Relaxed surfaces of Sr2TiO4 (I4/mmm)

Miller indices refer to the conventional cell with roughly a = 3.9 Å, c = 12.6 Å. A slab's termination, or an adsorbate's site, needn't be the most stable one. Unless it was free, the lattice is the bulk crystal's, which may come from another functional.

A (001) slab with CO added as an adsorbate (CO17Sr8Ti4), relaxed in r2SCAN with the first 18 atoms held:
30
Lattice="3.8886 3.8886 0 -3.8886 3.8886 0 0 0 25.6664" pbc="T T F"
O 0 0 6.467
O 0 3.889 6.467
Sr -1.944 1.944 6.637
Sr 1.944 1.944 6.637
Ti 0 0 8.409
O 0 1.944 8.42
O -1.944 3.889 8.42
Ti 0 3.889 8.409
O 1.944 3.889 8.42
O 0 5.833 8.42
Sr -1.944 1.944 10.278
Sr 1.944 1.944 10.278
O 0 0 10.422
O 0 3.889 10.422
O -1.944 1.944 12.745
O 1.944 1.944 12.745
Sr 0 0 12.889
Sr 0 3.889 12.889
Ti 1.941 5.82 14.618
O 1.938 3.904 14.666
O 0.017 5.795 14.692
O -0.038 1.95 14.828
O -1.966 3.852 14.843
Ti -1.921 5.856 14.826
O 2.035 2.072 16.649
Sr 0.024 3.921 16.613
Sr 0.053 0.059 16.825
O 1.743 5.597 16.819
C -1.451 2.092 17.95
O -1.851 3.186 18.408

A (001) slab with CO added as an adsorbate (CO17Sr8Ti4), relaxed in r2SCAN with the first 18 atoms held:
30
Lattice="3.8886 3.8886 0 -3.8886 3.8886 0 0 0 25.6664" pbc="T T F"
O 0 0 6.467
O 0 3.889 6.467
Sr -1.944 1.944 6.637
Sr 1.944 1.944 6.637
Ti 0 0 8.409
O 0 1.944 8.42
O -1.944 3.889 8.42
Ti 0 3.889 8.409
O 1.944 3.889 8.42
O 0 5.833 8.42
Sr -1.944 1.944 10.278
Sr 1.944 1.944 10.278
O 0 0 10.422
O 0 3.889 10.422
O -1.944 1.944 12.745
O 1.944 1.944 12.745
Sr 0 0 12.889
Sr 0 3.889 12.889
O 0.002 1.949 14.746
Ti 1.944 1.948 14.736
O -1.956 3.892 14.743
O 1.948 3.884 14.749
O -0.005 5.83 14.742
Ti -1.944 1.945 14.765
Sr -3.877 3.89 16.536
Sr -0.011 3.893 16.559
O -1.932 5.817 16.713
O 1.943 5.833 16.685
C 1.561 3.082 18.856
O 2.507 2.882 19.454
